Relaxed structures: P63/mmc MoS2(0001) on R-3c AlF3(0001)

9 cells of MoS2(0001) on 4 of AlF3(0001), with [2-1-10] along [1-210]; the film is strained by +0.7% and +0.7% in the plane and +0.2% along its normal. The learned potential PET-MAD placed the film on the substrate, for up to three pairs of terminations. DFT then relaxed up to 6 Å on each side of the interface, with the rest of the substrate held and the rest of the film rigid, and the same atoms of each slab alone.

The interface (36 Al, 108 F, 36 Mo and 72 S atoms), relaxed in r2SCAN+rVV10:
252
Lattice="-9.5902 0 0 4.7951 -8.3054 0 0 0 57.6" pbc="T T F"
F -2.363 -6.904 6.934
F -4.76 -2.751 6.934
F 2.723 -6.011 7.143
F 0.325 -1.858 7.143
F 1.335 -8.228 7.532
F -1.063 -4.075 7.532
Al 2.224 -7.052 8.319
Al -0.174 -2.899 8.319
Al -2.379 -6.89 8.545
Al -4.777 -2.737 8.545
F -3.902 -6.656 9.348
F -4.333 -4.217 9.336
F -6.3 -2.504 9.348
F -6.731 -0.065 9.336
F 0.884 -6.622 9.431
F -1.514 -2.469 9.431
F 2.954 -8.279 9.46
F 3.282 -5.855 9.519
F -1.46 -5.789 9.493
F 0.557 -4.127 9.46
F 0.885 -1.702 9.519
F -3.857 -1.637 9.493
Al -4.873 -5.567 10.473
Al 0.04 -5.494 10.498
Al -7.271 -1.414 10.473
Al -2.357 -1.341 10.498
F -0.502 -6.91 11.515
F -3.378 -5.261 11.485
F -5.736 -4.387 11.519
F -0.949 -4.408 11.537
F -2.899 -2.757 11.515
F -5.776 -1.108 11.485
F -3.347 -0.256 11.537
F -8.133 -0.234 11.519
F -5.273 -6.929 11.552
F 1.463 -5.271 11.551
F -7.67 -2.777 11.552
F -0.934 -1.119 11.551
Al -0.01 -8.302 12.562
Al -7.184 -4.154 12.585
Al -2.408 -4.149 12.562
Al -9.582 -0.001 12.585
F -1.441 -8.033 13.616
F 3.354 -8.033 13.616
F -3.839 -7.194 13.616
F 0.956 -7.194 13.616
F -1.913 -5.537 13.616
F 2.882 -5.537 13.616
F -3.839 -3.88 13.616
F 0.956 -3.88 13.616
F -6.236 -3.041 13.616
F -1.441 -3.041 13.616
F -4.311 -1.384 13.616
F 0.484 -1.384 13.616
Al -2.398 -6.921 14.656
Al 2.398 -6.921 14.656
Al -4.795 -2.768 14.656
Al 0 -2.768 14.656
F -0.957 -6.649 15.696
F 3.839 -6.649 15.696
F -3.354 -5.809 15.696
F 1.441 -5.809 15.696
F -5.28 -4.153 15.696
F -0.485 -4.153 15.696
F -3.354 -2.496 15.696
F 1.441 -2.496 15.696
F -5.752 -1.657 15.696
F -0.957 -1.657 15.696
F -7.677 0 15.696
F -2.882 0 15.696
Al -4.795 -5.537 16.736
Al 0 -5.537 16.736
Al -7.193 -1.384 16.736
Al -2.398 -1.384 16.736
F -4.311 -6.921 17.776
F 0.484 -6.921 17.776
F -6.236 -5.264 17.776
F -1.441 -5.264 17.776
F -3.839 -4.425 17.776
F 0.957 -4.425 17.776
F -6.708 -2.768 17.776
F -1.913 -2.768 17.776
F -8.634 -1.112 17.776
F -3.839 -1.112 17.776
F -6.236 -0.273 17.776
F -1.441 -0.273 17.776
Al -2.398 -4.153 18.816
Al 2.398 -4.153 18.816
Al -4.795 0 18.816
Al 0 0 18.816
F -3.354 -8.033 19.856
F 1.441 -8.033 19.856
F -0.957 -7.194 19.856
F 3.839 -7.194 19.856
F -2.882 -5.537 19.856
F 1.913 -5.537 19.856
F -5.752 -3.88 19.856
F -0.957 -3.88 19.856
F -3.354 -3.041 19.856
F 1.441 -3.041 19.856
F -5.28 -1.384 19.856
F -0.485 -1.384 19.856
Al -2.401 -6.924 20.885
Al 2.401 -6.917 20.914
Al -4.798 -2.77 20.884
Al 0.005 -2.765 20.914
F -3.858 -6.702 21.928
F 0.949 -6.645 21.947
F -1.457 -5.792 21.896
F -4.301 -4.151 21.911
F -6.253 -2.551 21.932
F -1.445 -2.491 21.95
F -3.848 -1.64 21.893
F -6.702 -0.003 21.909
F 2.871 -8.303 21.97
F -6.214 -5.81 21.982
F 0.47 -4.151 21.969
F -8.605 -1.669 21.989
Al -0.061 -5.561 22.983
Al -4.704 -5.521 22.979
Al -7.094 -1.37 22.986
Al -2.454 -1.409 22.983
F -3.243 -5.295 23.904
F -5.645 -1.128 23.921
F -0.587 -6.939 23.982
F 1.436 -5.282 24.003
F -2.988 -2.796 23.965
F -0.96 -1.14 24.021
F -5.269 -6.872 24.096
F -0.949 -4.502 24.088
F -5.672 -4.415 24.072
F -7.652 -2.711 24.12
F -8.066 -0.269 24.077
F -3.338 -0.346 24.084
Al 2.415 -4.186 24.886
Al -9.572 -0.024 24.882
Al 0.063 -8.142 25.14
Al -2.365 -4.003 25.131
F 1.088 -7.097 25.951
F -1.339 -2.978 25.966
F -3.499 -4.563 26.2
F -5.808 -0.434 26.243
F -4.735 -8.274 26.486
F 2.417 -4.195 26.492
S -3.969 -6.687 29.102
S -0.779 -6.686 29.091
S 2.426 -6.69 29.096
S -5.562 -3.918 29.105
S -2.367 -3.919 29.112
S 0.809 -3.918 29.107
S -7.18 -1.159 29.093
S -3.968 -1.157 29.093
S -0.782 -1.167 29.113
Mo -5.57 -5.766 30.647
Mo 0.822 -5.769 30.643
Mo -7.171 -3 30.646
Mo -8.771 -0.232 30.647
Mo -5.574 -0.232 30.634
Mo -2.375 -0.23 30.648
Mo -2.374 -5.767 30.651
Mo -3.97 -2.999 30.652
Mo -0.778 -3.001 30.665
S -3.973 -6.692 32.197
S -0.774 -6.697 32.189
S 2.42 -6.689 32.193
S -5.572 -3.921 32.197
S -2.378 -3.925 32.208
S 0.827 -3.928 32.201
S -7.169 -1.153 32.19
S -3.978 -1.149 32.191
S -0.778 -1.149 32.204
S -5.574 -5.771 35.301
S -2.377 -5.771 35.301
S 0.82 -5.771 35.301
S -7.172 -3.002 35.301
S -3.975 -3.002 35.301
S -0.779 -3.002 35.301
S -8.771 -0.234 35.301
S -5.574 -0.234 35.301
S -2.377 -0.234 35.301
Mo -3.976 -6.694 36.852
Mo -0.78 -6.694 36.852
Mo 2.417 -6.694 36.852
Mo -5.575 -3.925 36.852
Mo -2.378 -3.925 36.852
Mo 0.819 -3.925 36.852
Mo -7.173 -1.157 36.852
Mo -3.976 -1.157 36.852
Mo -0.78 -1.157 36.852
S -5.576 -5.771 38.404
S -2.379 -5.771 38.404
S 0.818 -5.771 38.404
S -7.174 -3.003 38.404
S -3.977 -3.003 38.404
S -0.78 -3.003 38.404
S -8.772 -0.234 38.404
S -5.576 -0.234 38.404
S -2.379 -0.234 38.404
S -3.977 -6.689 41.509
S -0.78 -6.689 41.509
S 2.416 -6.689 41.509
S -5.575 -3.92 41.509
S -2.379 -3.92 41.509
S 0.818 -3.92 41.509
S -7.174 -1.152 41.509
S -3.977 -1.152 41.509
S -0.78 -1.152 41.509
Mo -5.575 -5.765 43.059
Mo -2.378 -5.765 43.059
Mo 0.819 -5.765 43.059
Mo -7.173 -2.997 43.059
Mo -3.976 -2.997 43.059
Mo -0.78 -2.997 43.059
Mo -8.771 -0.229 43.059
Mo -5.575 -0.229 43.059
Mo -2.378 -0.229 43.059
S -3.977 -6.688 44.61
S -0.78 -6.688 44.61
S 2.417 -6.688 44.61
S -5.575 -3.92 44.61
S -2.378 -3.92 44.61
S 0.819 -3.92 44.61
S -7.173 -1.151 44.61
S -3.977 -1.151 44.61
S -0.78 -1.151 44.61
S -5.574 -5.763 47.657
S -2.377 -5.763 47.657
S 0.819 -5.763 47.657
S -7.173 -2.994 47.657
S -3.976 -2.994 47.657
S -0.779 -2.994 47.657
S -8.771 -0.226 47.657
S -5.574 -0.226 47.657
S -2.377 -0.226 47.657
Mo -3.977 -6.688 49.208
Mo -0.78 -6.688 49.208
Mo 2.417 -6.688 49.208
Mo -5.575 -3.919 49.208
Mo -2.378 -3.919 49.208
Mo 0.819 -3.919 49.208
Mo -7.173 -1.151 49.208
Mo -3.977 -1.151 49.208
Mo -0.78 -1.151 49.208
S -5.574 -5.764 50.758
S -2.378 -5.764 50.758
S 0.819 -5.764 50.758
S -7.173 -2.995 50.758
S -3.976 -2.995 50.758
S -0.779 -2.995 50.758
S -8.771 -0.227 50.758
S -5.574 -0.227 50.758
S -2.378 -0.227 50.758

The strained slab of P63/mmc MoS2(0001) alone (36 Mo and 72 S atoms), relaxed in r2SCAN+rVV10:
108
Lattice="-9.5902 0 0 4.7951 -8.3054 0 0 0 35.84" pbc="T T F"
S -3.974 -6.692 7.12
S -0.777 -6.692 7.12
S 2.42 -6.692 7.121
S -5.572 -3.924 7.12
S -2.375 -3.924 7.12
S 0.821 -3.924 7.12
S -7.17 -1.155 7.12
S -3.974 -1.155 7.12
S -0.777 -1.155 7.12
Mo -5.573 -5.77 8.67
Mo -2.376 -5.77 8.67
Mo 0.821 -5.77 8.669
Mo -7.171 -3.002 8.669
Mo -3.974 -3.002 8.67
Mo -0.778 -3.002 8.67
Mo -8.77 -0.234 8.67
Mo -5.573 -0.233 8.67
Mo -2.376 -0.233 8.67
S -3.975 -6.692 10.22
S -0.778 -6.692 10.22
S 2.419 -6.692 10.22
S -5.573 -3.923 10.22
S -2.376 -3.923 10.219
S 0.821 -3.924 10.219
S -7.172 -1.155 10.22
S -3.975 -1.156 10.22
S -0.778 -1.155 10.22
S -5.571 -5.77 13.263
S -2.374 -5.77 13.263
S 0.823 -5.77 13.263
S -7.169 -3.002 13.263
S -3.972 -3.002 13.263
S -0.776 -3.002 13.263
S -8.768 -0.233 13.263
S -5.571 -0.233 13.263
S -2.374 -0.233 13.263
Mo -3.974 -6.693 14.815
Mo -0.777 -6.693 14.815
Mo 2.42 -6.693 14.815
Mo -5.572 -3.925 14.815
Mo -2.375 -3.925 14.815
Mo 0.822 -3.925 14.815
Mo -7.17 -1.156 14.815
Mo -3.974 -1.156 14.815
Mo -0.777 -1.156 14.815
S -5.573 -5.771 16.366
S -2.376 -5.771 16.366
S 0.821 -5.771 16.366
S -7.171 -3.002 16.366
S -3.974 -3.002 16.366
S -0.778 -3.002 16.366
S -8.77 -0.234 16.366
S -5.573 -0.234 16.366
S -2.376 -0.234 16.366
S -3.974 -6.688 19.471
S -0.778 -6.688 19.471
S 2.419 -6.688 19.471
S -5.573 -3.92 19.471
S -2.376 -3.92 19.471
S 0.821 -3.92 19.471
S -7.171 -1.151 19.471
S -3.974 -1.151 19.471
S -0.777 -1.151 19.471
Mo -5.572 -5.765 21.021
Mo -2.375 -5.765 21.021
Mo 0.822 -5.765 21.021
Mo -7.17 -2.997 21.021
Mo -3.974 -2.997 21.021
Mo -0.777 -2.997 21.021
Mo -8.769 -0.228 21.021
Mo -5.572 -0.228 21.021
Mo -2.375 -0.228 21.021
S -3.974 -6.688 22.572
S -0.777 -6.688 22.572
S 2.42 -6.688 22.572
S -5.572 -3.92 22.572
S -2.375 -3.92 22.572
S 0.821 -3.92 22.572
S -7.17 -1.151 22.572
S -3.974 -1.151 22.572
S -0.777 -1.151 22.572
S -5.571 -5.762 25.619
S -2.375 -5.762 25.619
S 0.822 -5.762 25.619
S -7.17 -2.994 25.619
S -3.973 -2.994 25.619
S -0.776 -2.994 25.619
S -8.768 -0.225 25.619
S -5.571 -0.225 25.619
S -2.375 -0.225 25.619
Mo -3.974 -6.687 27.17
Mo -0.777 -6.687 27.17
Mo 2.42 -6.687 27.17
Mo -5.572 -3.919 27.17
Mo -2.375 -3.919 27.17
Mo 0.821 -3.919 27.17
Mo -7.17 -1.15 27.17
Mo -3.974 -1.15 27.17
Mo -0.777 -1.15 27.17
S -5.572 -5.763 28.72
S -2.375 -5.763 28.72
S 0.822 -5.763 28.72
S -7.17 -2.995 28.72
S -3.973 -2.995 28.72
S -0.777 -2.995 28.72
S -8.768 -0.227 28.72
S -5.572 -0.227 28.72
S -2.375 -0.227 28.72

The interface (36 Al, 108 F, 36 Mo and 72 S atoms), relaxed in r2SCAN+rVV10:
252
Lattice="-9.5902 0 0 4.7951 -8.3054 0 0 0 60.48" pbc="T T F"
F 2.425 -6.735 7.457
F 0.027 -2.582 7.457
Al 2.452 -6.866 9.083
Al 0.054 -2.714 9.083
F -4.001 -6.348 9.735
F -6.399 -2.195 9.735
F 3.098 -8.258 9.842
F -1.356 -5.573 9.805
F 0.7 -4.105 9.842
F -3.754 -1.42 9.805
F 0.938 -6.662 9.851
F -6.295 -5.58 9.884
F -1.46 -2.51 9.851
F -8.692 -1.428 9.884
Al -0.079 -5.516 10.881
Al -2.476 -1.363 10.881
Al -4.809 -5.612 10.984
Al -7.207 -1.459 10.984
F 1.435 -5.284 11.93
F -3.366 -5.192 11.918
F -5.726 -4.38 11.915
F -0.963 -1.131 11.93
F -5.763 -1.04 11.918
F -8.123 -0.228 11.915
F -5.352 -6.941 11.992
F -0.512 -6.894 11.955
F -0.906 -4.34 11.996
F -7.749 -2.789 11.992
F -2.909 -2.741 11.955
F -3.304 -0.188 11.996
Al 0.009 -8.269 12.987
Al 2.387 -4.186 12.996
Al -2.388 -4.117 12.987
Al -0.01 -0.033 12.996
F -1.442 -8.03 14.039
F -3.843 -7.209 14.023
F 2.913 -5.56 14.014
F -1.931 -5.532 14.021
F -3.839 -3.878 14.039
F -6.241 -3.057 14.023
F -4.329 -1.379 14.021
F 0.515 -1.407 14.014
F 3.354 -8.067 14.059
F 0.946 -7.163 14.056
F 0.956 -3.914 14.059
F -1.452 -3.01 14.056
Al -2.398 -6.921 15.083
Al 2.398 -6.921 15.083
Al -4.795 -2.768 15.083
Al 0 -2.768 15.083
F -0.957 -6.649 16.123
F 3.839 -6.649 16.123
F -3.354 -5.809 16.123
F 1.441 -5.809 16.123
F -5.28 -4.153 16.123
F -0.485 -4.153 16.123
F -3.354 -2.496 16.123
F 1.441 -2.496 16.123
F -5.752 -1.657 16.123
F -0.957 -1.657 16.123
F -7.677 0 16.123
F -2.882 0 16.123
Al -4.795 -5.537 17.163
Al 0 -5.537 17.163
Al -7.193 -1.384 17.163
Al -2.398 -1.384 17.163
F -4.311 -6.921 18.203
F 0.484 -6.921 18.203
F -6.236 -5.264 18.203
F -1.441 -5.264 18.203
F -3.839 -4.425 18.203
F 0.957 -4.425 18.203
F -6.708 -2.768 18.203
F -1.913 -2.768 18.203
F -8.634 -1.112 18.203
F -3.839 -1.112 18.203
F -6.236 -0.273 18.203
F -1.441 -0.273 18.203
Al -2.398 -4.153 19.242
Al 2.398 -4.153 19.242
Al -4.795 0 19.242
Al 0 0 19.242
F -3.354 -8.033 20.283
F 1.441 -8.033 20.283
F -0.957 -7.194 20.283
F 3.839 -7.194 20.283
F -2.882 -5.537 20.283
F 1.913 -5.537 20.283
F -5.752 -3.88 20.283
F -0.957 -3.88 20.283
F -3.354 -3.041 20.283
F 1.441 -3.041 20.283
F -5.28 -1.384 20.283
F -0.485 -1.384 20.283
Al -2.398 -6.921 21.323
Al 2.398 -6.921 21.323
Al -4.795 -2.768 21.323
Al 0 -2.768 21.323
F 3.334 -5.78 22.337
F 0.518 -4.165 22.343
F 0.939 -1.633 22.344
F -1.889 -0.016 22.345
F -1.918 -8.302 22.363
F 0.958 -6.681 22.381
F -3.83 -6.63 22.379
F -1.422 -5.819 22.377
F -4.314 -4.154 22.359
F -6.222 -2.469 22.387
F -1.441 -2.532 22.374
F -3.822 -1.655 22.368
Al -4.829 -5.528 23.407
Al 0.037 -5.543 23.403
Al -7.223 -1.37 23.415
Al -2.365 -1.396 23.401
F -5.378 -6.93 24.382
F 1.473 -5.273 24.447
F -5.759 -4.383 24.429
F -0.903 -4.377 24.403
F -7.778 -2.769 24.385
F -0.926 -1.131 24.445
F -3.299 -0.231 24.415
F -0.521 -6.911 24.5
F -3.412 -5.217 24.477
F -2.94 -2.767 24.482
F -5.802 -1.05 24.481
F -8.158 -0.239 24.452
Al -2.322 -4.177 25.411
Al -4.711 -0.016 25.43
Al -4.782 -8.236 25.507
Al -7.173 -4.067 25.499
F 3.192 -8.207 26.487
F 0.83 -7.015 26.516
F 2.927 -5.511 26.52
F 0.8 -4.049 26.495
F -1.604 -2.867 26.492
F -4.139 -7.133 26.583
F -2.06 -5.245 26.646
F -6.515 -2.97 26.57
F 0.499 -1.376 26.566
F -4.487 -1.077 26.675
Al 2.376 -6.932 27.28
Al -0.073 -2.814 27.29
F 2.44 -6.92 28.894
F -0.135 -2.893 28.902
S -5.11 -7.734 31.469
S -1.91 -7.733 31.475
S 1.272 -7.741 31.489
S -6.708 -4.963 31.469
S -3.511 -4.963 31.469
S -0.312 -4.969 31.472
S -8.294 -2.188 31.481
S -5.109 -2.192 31.476
S -1.919 -2.19 31.476
Mo -3.512 -6.809 33.017
Mo -0.316 -6.808 33.029
Mo 2.88 -6.81 33.016
Mo -5.111 -4.042 33.019
Mo -1.911 -4.04 33.017
Mo 1.285 -4.04 33.019
Mo -6.706 -1.27 33.029
Mo -3.512 -1.274 33.032
Mo -0.314 -1.273 33.019
S -5.11 -7.731 34.563
S -1.917 -7.728 34.574
S 1.286 -7.729 34.576
S -6.708 -4.966 34.566
S -3.511 -4.964 34.565
S -0.313 -4.959 34.569
S -8.307 -2.196 34.571
S -5.111 -2.201 34.576
S -1.908 -2.197 34.57
S -3.511 -6.811 37.678
S -0.315 -6.811 37.678
S 2.882 -6.811 37.678
S -5.11 -4.043 37.678
S -1.913 -4.043 37.678
S 1.284 -4.043 37.678
S -6.708 -1.274 37.678
S -3.511 -1.274 37.678
S -0.315 -1.274 37.678
Mo -5.111 -7.734 39.229
Mo -1.914 -7.734 39.229
Mo 1.283 -7.734 39.229
Mo -6.709 -4.966 39.229
Mo -3.512 -4.966 39.229
Mo -0.316 -4.966 39.229
Mo -8.307 -2.197 39.229
Mo -5.111 -2.197 39.229
Mo -1.914 -2.197 39.229
S -3.513 -6.812 40.781
S -0.316 -6.812 40.781
S 2.88 -6.812 40.781
S -5.111 -4.043 40.781
S -1.915 -4.043 40.781
S 1.282 -4.043 40.781
S -6.71 -1.275 40.781
S -3.513 -1.275 40.781
S -0.316 -1.275 40.781
S -5.111 -7.729 43.885
S -1.915 -7.729 43.885
S 1.282 -7.729 43.885
S -6.71 -4.961 43.885
S -3.513 -4.961 43.885
S -0.316 -4.961 43.885
S -8.308 -2.192 43.885
S -5.111 -2.192 43.885
S -1.915 -2.192 43.885
Mo -3.512 -6.806 45.436
Mo -0.315 -6.806 45.436
Mo 2.881 -6.806 45.436
Mo -5.111 -4.038 45.436
Mo -1.914 -4.038 45.436
Mo 1.283 -4.038 45.436
Mo -6.709 -1.269 45.436
Mo -3.512 -1.269 45.436
Mo -0.316 -1.269 45.436
S -5.111 -7.729 46.986
S -1.914 -7.729 46.986
S 1.283 -7.729 46.986
S -6.709 -4.961 46.986
S -3.512 -4.961 46.986
S -0.316 -4.961 46.986
S -8.307 -2.192 46.986
S -5.111 -2.192 46.986
S -1.914 -2.192 46.986
S -3.512 -6.803 50.034
S -0.315 -6.803 50.034
S 2.882 -6.803 50.034
S -5.11 -4.035 50.034
S -1.913 -4.035 50.034
S 1.283 -4.035 50.034
S -6.708 -1.266 50.034
S -3.512 -1.266 50.034
S -0.315 -1.266 50.034
Mo -5.111 -7.728 51.584
Mo -1.914 -7.728 51.584
Mo 1.283 -7.728 51.584
Mo -6.709 -4.96 51.584
Mo -3.512 -4.96 51.584
Mo -0.316 -4.96 51.584
Mo -8.307 -2.191 51.584
Mo -5.111 -2.191 51.584
Mo -1.914 -2.191 51.584
S -3.512 -6.804 53.135
S -0.315 -6.804 53.135
S 2.881 -6.804 53.135
S -5.11 -4.036 53.135
S -1.914 -4.036 53.135
S 1.283 -4.036 53.135
S -6.709 -1.268 53.135
S -3.512 -1.268 53.135
S -0.315 -1.268 53.135
